Relaxed surfaces of LiSe3Mg2AlTe (P-3m1)

Miller indices refer to the conventional cell with roughly a = 4.0 Å, c = 26.1 Å. A slab's termination, or an adsorbate's site, needn't be the most stable one. Unless it was free, the lattice is the bulk crystal's, which may come from another functional.

A (0001) slab (2 Al, 2 Li, 4 Mg, 6 Se and 2 Te atoms), relaxed in r2SCAN+rVV10:
16
Lattice="4.0122 0 0 -2.0061 3.4746 0 0 0 36.9793" pbc="T T F"
Te 2.006 1.158 7.175
Al 0 0 8.441
Se 0 0 10.736
Mg 2.006 1.158 12.096
Se 0 2.316 13.663
Mg 0 0 15.208
Se 2.006 1.158 16.73
Li 0 2.316 17.646
Li 2.006 1.158 19.334
Se 0 2.316 20.249
Mg 0 0 21.772
Se 2.006 1.158 23.317
Mg 0 2.316 24.883
Se 0 0 26.243
Al 0 0 28.538
Te 0 2.316 29.805

A (10-13) slab (8 Al, 8 Li, 16 Mg, 24 Se and 8 Te atoms), relaxed in r2SCAN+rVV10:
64
Lattice="4.0122 0 0 2.0061 28.2668 0 0 0 27.9737" pbc="T T F"
Se 4.012 6.767 6.873
Mg 2.006 5.283 8.013
Te 2.006 14.523 8.332
Li 2.006 25.7 8.287
Al 4.012 8.362 8.442
Se 4.012 3.502 8.458
Se 4.012 24.403 8.987
Mg 2.006 1.699 9.14
Se 2.006 28.159 9.217
Te 2.006 9.82 9.326
Al 4.012 15.13 9.789
Mg 2.006 22.668 9.773
Li 4.012 26.834 9.981
Se 4.012 20.797 10.06
Se 2.006 5.98 10.54
Mg 2.006 18.996 10.666
Se 4.012 17.258 10.861
Mg 4.012 4.159 11.124
Al 2.006 8.106 11.443
Li 4.012 24.5 11.505
Se 2.006 2.352 11.664
Te 4.012 13.123 11.702
Mg 4.012 0.43 11.996
Se 2.006 23.246 12.325
Se 4.012 26.909 12.489
Mg 4.012 21.347 12.72
Te 4.012 8.846 12.945
Al 2.006 13.794 13.235
Li 2.006 25.641 13.2
Se 2.006 19.508 13.284
Mg 4.012 17.553 13.512
Se 4.012 4.681 13.759
Se 2.006 15.898 14.215
Mg 2.006 3.026 14.462
Se 4.012 1.071 14.689
Al 4.012 6.785 14.739
Li 2.006 23.205 14.774
Te 2.006 11.733 15.029
Mg 4.012 27.498 15.253
Se 4.012 21.937 15.485
Se 2.006 25.599 15.649
Mg 2.006 20.149 15.977
Te 2.006 7.456 16.272
Se 4.012 18.226 16.31
Al 4.012 12.473 16.531
Li 4.012 24.346 16.469
Mg 2.006 16.42 16.849
Se 2.006 3.321 17.113
Mg 4.012 1.582 17.307
Se 4.012 14.599 17.433
Se 4.012 28.048 17.914
Li 4.012 22.011 17.992
Al 2.006 5.448 18.184
Mg 2.006 26.178 18.201
Te 4.012 10.759 18.648
Mg 4.012 18.88 18.834
Se 2.006 20.686 18.756
Se 4.012 24.443 18.986
Al 2.006 12.217 19.532
Se 2.006 17.077 19.516
Te 4.012 6.056 19.642
Li 2.006 23.146 19.687
Mg 4.012 15.296 19.96
Se 2.006 13.812 21.101

A (10-12) slab (8 Al, 8 Li, 16 Mg, 24 Se and 8 Te atoms), relaxed in r2SCAN+rVV10 with the first 34 atoms held:
64
Lattice="4.0122 0 0 0 27.1781 0 0 0 30.5053" pbc="T T F"
Se 2.006 20.433 11.777
Se 2.006 3.192 12.01
Mg 0 18.621 12.496
Te 0 9.768 12.551
Mg 0 1.399 12.734
Al 2.006 14.789 12.681
Li 2.006 24.292 12.798
Se 2.006 17.009 13.268
Se 2.006 26.809 13.464
Se 0 23.105 13.682
Se 0 5.727 13.878
Li 0 25.622 14.348
Mg 2.006 21.337 14.413
Al 0 7.947 14.465
Mg 2.006 4.115 14.65
Te 2.006 12.967 14.595
Se 0 19.544 15.137
Se 0 2.303 15.369
Te 2.006 8.88 15.91
Mg 2.006 17.732 15.855
Al 0 13.901 16.04
Mg 2.006 0.511 16.093
Li 0 23.403 16.157
Se 0 16.12 16.627
Se 0 25.92 16.823
Se 2.006 22.217 17.041
Se 2.006 4.839 17.237
Li 2.006 24.734 17.707
Al 2.006 7.058 17.824
Mg 0 20.448 17.772
Mg 0 3.227 18.009
Te 0 12.079 17.954
Se 2.006 18.656 18.496
Se 2.006 1.415 18.728
Se 0 6.946 6.759
Mg 2.006 5.605 8.065
Al 0 8.695 8.159
Se 0 3.902 8.741
Te 2.006 10.269 8.83
Li 0 25.063 9.421
Mg 2.006 2.174 9.625
Se 0 0.425 10.015
Se 2.006 23.873 10.282
Se 2.006 6.651 10.48
Li 2.006 26.404 10.978
Al 2.006 8.871 11.15
Te 0 14.055 11.225
Mg 0 22.23 11.231
Mg 0 4.945 11.303
Mg 0 16.902 19.202
Te 0 7.793 19.28
Mg 0 26.795 19.274
Al 2.006 12.977 19.355
Li 2.006 22.621 19.528
Se 2.006 15.196 20.026
Se 2.006 25.152 20.223
Se 0 21.422 20.49
Mg 2.006 19.673 20.881
Li 0 23.962 21.084
Te 2.006 11.578 21.675
Se 0 17.945 21.765
Al 0 13.152 22.347
Mg 2.006 16.242 22.441
Se 0 14.901 23.746

A (21-30) slab (16 Al, 16 Li, 32 Mg, 48 Se and 16 Te atoms), relaxed in r2SCAN+rVV10 with the first 58 atoms held:
128
Lattice="10.6152 0 0 0 26.2746 0 0 0 27.4529" pbc="T T F"
Se 1.516 1.762 11.538
Mg 1.516 6.401 11.538
Te 1.516 11.33 11.538
Se 1.516 21.442 11.538
Li 1.516 25.433 11.538
Li 3.791 0.841 11.975
Se 3.791 4.833 11.975
Te 3.791 14.945 11.975
Mg 3.791 19.874 11.975
Se 3.791 24.512 11.975
Mg 6.066 3.285 12.413
Se 6.066 7.762 12.413
Al 6.066 10.058 12.413
Al 6.066 16.217 12.413
Se 6.066 18.513 12.413
Mg 6.066 22.989 12.413
Se 8.341 1.762 12.851
Mg 8.341 6.401 12.851
Te 8.341 11.33 12.851
Se 8.341 21.442 12.851
Li 8.341 25.433 12.851
Li 0 0.841 13.289
Se 0 4.833 13.289
Te 0 14.945 13.289
Mg 0 19.874 13.289
Se 0 24.512 13.289
Mg 2.275 3.285 13.726
Se 2.275 7.762 13.726
Al 2.275 10.058 13.726
Al 2.275 16.217 13.726
Se 2.275 18.513 13.726
Mg 2.275 22.989 13.726
Se 4.549 1.762 14.164
Mg 4.549 6.401 14.164
Te 4.549 11.33 14.164
Se 4.549 21.442 14.164
Li 4.549 25.433 14.164
Li 6.824 0.841 14.602
Se 6.824 4.833 14.602
Te 6.824 14.945 14.602
Mg 6.824 19.874 14.602
Se 6.824 24.512 14.602
Mg 9.099 3.285 15.04
Se 9.099 7.762 15.04
Al 9.099 10.058 15.04
Al 9.099 16.217 15.04
Se 9.099 18.513 15.04
Mg 9.099 22.989 15.04
Se 0.758 1.762 15.477
Mg 0.758 6.401 15.477
Te 0.758 11.33 15.477
Se 0.758 21.442 15.477
Li 0.758 25.433 15.477
Li 3.033 0.841 15.915
Se 3.033 4.833 15.915
Te 3.033 14.945 15.915
Mg 3.033 19.874 15.915
Se 3.033 24.512 15.915
Se 0.173 7.248 6.903
Te 2.457 10.926 7.223
Al 0.488 9.403 7.549
Se 4.464 4.6 8.146
Mg 2.327 6.147 8.067
Se 6.889 7.434 8.159
Te 9.226 10.972 8.619
Se 8.951 1.746 8.825
Li 9.109 25.369 8.816
Mg 6.715 3.156 8.917
Al 7.081 9.523 8.943
Mg 9.287 6.446 9.016
Li 0.617 0.77 9.329
Se 0.888 24.45 9.303
Se 0.745 4.751 9.51
Al 3.006 10.149 9.637
Se 3.091 7.818 9.866
Mg 3.138 3.346 10.005
Mg 5.323 6.315 10.099
Te 5.43 11.206 10.057
Se 5.252 1.597 10.25
Mg 2.954 22.901 10.151
Li 5.44 25.353 10.249
Se 5.208 21.367 10.294
Te 7.509 15.115 10.508
Se 7.687 24.425 10.644
Li 7.648 0.733 10.655
Se 7.601 4.855 10.676
Se 9.829 18.661 10.927
Mg 7.463 19.954 10.94
Mg 9.808 3.192 11.043
Se 9.861 7.814 11.127
Al 9.873 10.131 11.113
Mg 10.042 23.182 11.15
Al 9.361 16.493 11.469
Al 5.803 9.782 15.984
Mg 5.122 3.093 16.303
Al 5.291 16.144 16.339
Se 5.303 18.46 16.325
Mg 5.357 23.082 16.41
Mg 7.702 6.32 16.513
Se 5.335 7.613 16.526
Se 7.477 1.849 16.809
Se 7.563 21.419 16.777
Li 7.517 25.541 16.798
Te 7.655 11.16 16.945
Li 9.725 0.921 17.204
Se 9.957 4.907 17.159
Se 9.912 24.677 17.203
Mg 1.595 3.374 17.302
Te 9.735 15.069 17.396
Mg 9.842 19.96 17.354
Mg 1.412 22.929 17.448
Se 1.459 18.457 17.587
Al 1.543 16.126 17.816
Se 3.804 21.524 17.943
Li 3.932 25.505 18.124
Se 3.661 1.825 18.15
Mg 5.878 19.829 18.436
Al 8.084 16.752 18.51
Mg 8.449 23.119 18.536
Li 6.055 0.906 18.637
Se 6.213 24.528 18.628
Te 5.938 15.303 18.834
Se 8.275 18.841 19.294
Se 0.085 21.674 19.307
Mg 2.223 20.128 19.386
Al 4.061 16.871 19.904
Te 2.092 15.348 20.229
Se 4.376 19.026 20.55

A (21-31) slab (16 Al, 16 Li, 32 Mg, 48 Se and 16 Te atoms), relaxed in r2SCAN+rVV10 with the first 60 atoms held:
128
Lattice="10.6152 0 0 3.7911 26.3074 0 0 0 26.6615" pbc="T T F"
Te 7.582 14.751 11.016
Se 9.857 7.556 11.095
Li 5.308 25.249 11.103
Se 1.516 1.542 11.233
Al 9.857 9.849 11.21
Mg 7.582 19.674 11.262
Mg 1.516 6.175 11.464
Al 9.857 16 11.517
Se 7.582 24.307 11.494
Li 3.791 0.6 11.624
Se 9.857 18.293 11.632
Te 12.132 11.097 11.71
Se 3.791 4.587 11.823
Mg 9.857 22.764 11.855
Mg 6.066 3.019 12.183
Se 12.132 21.196 12.215
Te 3.791 14.686 12.328
Se 6.066 7.49 12.407
Li 12.132 25.183 12.414
Se 8.341 1.476 12.544
Al 6.066 9.783 12.521
Mg 3.791 19.608 12.574
Mg 8.341 6.109 12.776
Al 6.066 15.934 12.829
Se 3.791 24.241 12.806
Li 10.615 0.534 12.936
Se 6.066 18.227 12.943
Te 8.341 11.031 13.022
Se 10.615 4.521 13.135
Mg 6.066 22.698 13.167
Mg 2.275 2.953 13.495
Se 8.341 21.131 13.527
Te 10.615 14.62 13.64
Se 2.275 7.425 13.718
Li 8.341 25.118 13.726
Al 2.275 9.717 13.833
Se 4.549 1.41 13.856
Mg 10.615 19.543 13.886
Mg 4.549 6.043 14.088
Al 12.89 15.869 14.14
Se 10.615 24.176 14.117
Li 6.824 0.469 14.247
Te 4.549 10.966 14.334
Se 12.89 18.162 14.255
Se 6.824 4.455 14.446
Mg 12.89 22.633 14.478
Mg 9.099 2.888 14.806
Se 4.549 21.065 14.838
Se 9.099 7.359 15.03
Te 6.824 14.555 14.951
Li 4.549 25.052 15.038
Al 9.099 9.652 15.145
Se 0.758 1.345 15.168
Mg 6.824 19.477 15.197
Mg 11.373 5.978 15.399
Se 6.824 24.11 15.429
Al 9.099 15.803 15.452
Li 3.033 0.403 15.559
Te 11.373 10.9 15.645
Se 9.099 18.096 15.567
Se 10.789 7.247 6.858
Te 2.455 10.904 7.377
Al 11.098 9.37 7.612
Se 4.461 4.541 7.978
Mg 2.324 6.093 7.979
Se 6.882 7.363 8.131
Li 12.889 25.3 8.393
Se 8.948 1.642 8.526
Mg 6.709 3.053 8.683
Te 9.232 10.879 8.784
Se 4.659 24.324 8.846
Mg 9.282 6.321 8.906
Li 0.61 0.638 8.986
Al 7.086 9.417 9.002
Se 0.744 4.618 9.347
Te 11.275 14.965 9.554
Se 8.962 21.246 9.655
Mg 6.682 22.723 9.662
Mg 3.139 3.201 9.778
Al 2.994 10.006 9.752
Li 9.205 25.214 9.777
Se 5.243 1.43 9.929
Se 3.088 7.666 9.867
Mg 5.317 6.15 10.02
Te 5.427 11.026 10.213
Se 2.991 18.488 10.153
Mg 11.251 19.798 10.236
Se 11.458 24.281 10.165
Li 7.63 0.551 10.304
Se 7.596 4.663 10.522
Al 2.51 16.295 10.564
Mg 13.797 23.003 10.631
Mg 9.807 2.992 10.809
Se 5.24 21.206 11.04
Se 3.1 4.445 15.621
Mg 9.148 22.66 15.853
Mg 5.159 2.649 16.03
Al 5.83 9.357 16.098
Se 11.36 20.989 16.139
Mg 7.704 5.854 16.426
Te 2.914 14.625 16.449
Li 11.325 25.101 16.357
Se 7.498 1.371 16.497
Se 5.349 7.164 16.509
Mg 3.024 19.502 16.642
Se 13.713 24.222 16.732
Se 5.252 17.985 16.795
Li 9.75 0.438 16.885
Al 5.347 15.646 16.91
Mg 5.201 22.451 16.884
Mg 1.658 2.929 17
Se 9.993 4.406 17.006
Te 7.68 10.687 17.108
Se 7.597 21.034 17.315
Al 11.87 16.235 17.66
Li 7.731 25.014 17.676
Se 3.682 1.328 17.816
Mg 9.673 19.331 17.755
Te 9.723 14.773 17.878
Mg 12.247 22.599 17.979
Se 10.008 24.009 18.135
Li 6.067 0.352 18.269
Se 12.073 18.288 18.531
Mg 6.016 19.558 18.683
Se 3.879 21.111 18.684
Al 7.858 16.282 19.05
Te 5.886 14.748 19.285
Se 8.166 18.404 19.804

A (10-11) slab (8 Al, 8 Li, 16 Mg, 24 Se and 8 Te atoms), relaxed in r2SCAN+rVV10 with the first 44 atoms held:
64
Lattice="4.0122 0 0 2.0061 26.5034 0 0 0 32.9526" pbc="T T F"
Mg 4.012 5.738 11.574
Se 4.012 23.997 11.652
Li 2.006 0.075 11.994
Te 4.012 10.625 12.221
Se 2.006 4.032 12.517
Mg 2.006 22.335 12.601
Mg 4.012 2.346 13.462
Se 4.012 20.649 13.546
Te 2.006 14.057 13.843
Se 4.012 6.784 14.049
Li 4.012 24.606 14.07
Se 2.006 0.684 14.411
Al 4.012 9.06 14.35
Mg 2.006 18.943 14.489
Mg 2.006 5.283 15.019
Se 2.006 23.542 15.097
Al 4.012 15.166 15.158
Li 2.006 26.123 15.438
Se 4.012 17.442 15.459
Te 2.006 10.169 15.665
Se 4.012 3.577 15.962
Mg 4.012 21.88 16.046
Mg 2.006 1.89 16.907
Se 2.006 20.194 16.991
Te 4.012 13.601 17.287
Se 2.006 6.328 17.494
Li 2.006 24.151 17.514
Al 2.006 8.604 17.795
Se 4.012 0.229 17.856
Mg 4.012 18.487 17.934
Mg 4.012 4.827 18.464
Se 4.012 23.086 18.542
Al 2.006 14.71 18.602
Se 2.006 16.986 18.903
Li 4.012 25.667 18.883
Te 4.012 9.713 19.11
Se 2.006 3.121 19.406
Mg 2.006 21.424 19.49
Mg 4.012 1.435 20.352
Se 4.012 19.738 20.436
Te 2.006 13.146 20.732
Li 4.012 23.695 20.959
Se 4.012 26.276 21.3
Mg 2.006 18.032 21.378
Se 4.012 7.041 6.778
Al 4.012 8.853 8.104
Mg 2.006 5.875 8.223
Te 2.006 10.545 8.411
Se 4.012 4.333 9.183
Mg 2.006 2.752 10.278
Se 2.006 7.289 10.476
Li 2.006 25.025 10.614
Se 4.012 1.07 10.86
Al 2.006 9.577 10.939
Al 4.012 14.193 22.014
Se 2.006 22.7 22.093
Li 2.006 25.248 22.339
Se 4.012 16.481 22.476
Mg 4.012 21.019 22.674
Se 2.006 19.437 23.769
Te 4.012 13.225 24.542
Mg 4.012 17.895 24.73
Al 2.006 14.917 24.848
Se 2.006 16.729 26.175
